Relaxed structures from a DFT study of perovskite SrTiO3; (001) film at -2% biaxial strain

They can include metastable forms, forms that only their symmetry keeps from distorting, and reference structures, such as a clean host or a free molecule. Many lattices were held, and may come from another functional. Learned potentials proposed many of the starting structures, and made any amorphous part.

A crystal, started in the perovskite structure (SrTiO3), loosely relaxed in PBEsol while clamped as a (001) film:
{"group": "Cmce", "cell": {"a": 7.63, "b": 7.928, "c": 7.63}, "sites": [["O", "8d", 0.2158, 0, 0.5], ["O", "8e", 0.25, 0.2471, 0.25], ["O", "8f", 0, 0.0038, 0.7842], ["Sr", "8f", 0, 0.2499, 0.5015], ["Ti", "8e", 0.25, 0.006, 0.25]]}

A crystal, started in the perovskite structure (SrTiO3), loosely relaxed in PBEsol while clamped as a (001) film:
{"group": "Pna2_1", "cell": {"a": 5.395, "b": 5.395, "c": 7.972}, "sites": [["O", "4a", 0.0004, 0.4896, 0.9947], ["O", "4a", 0.2239, 0.7756, 0.75], ["O", "4a", 0.2256, 0.775, 0.2394], ["Sr", "4a", 0.0029, 0.0008, 0.5064], ["Ti", "4a", 0.0004, 0.5005, 0.261]]}

A crystal, started in the perovskite structure (SrTiO3), relaxed in PBEsol while clamped as a (001) film:
{"group": "I4cm", "cell": {"a": 5.395, "c": 7.962}, "sites": [["O", "4a", 0, 0, 0.4941], ["O", "8c", 0.2168, 0.2832, 0.2447], ["Sr", "4b", 0, 0.5, 0.0031], ["Ti", "4a", 0, 0, 0.2587]]}
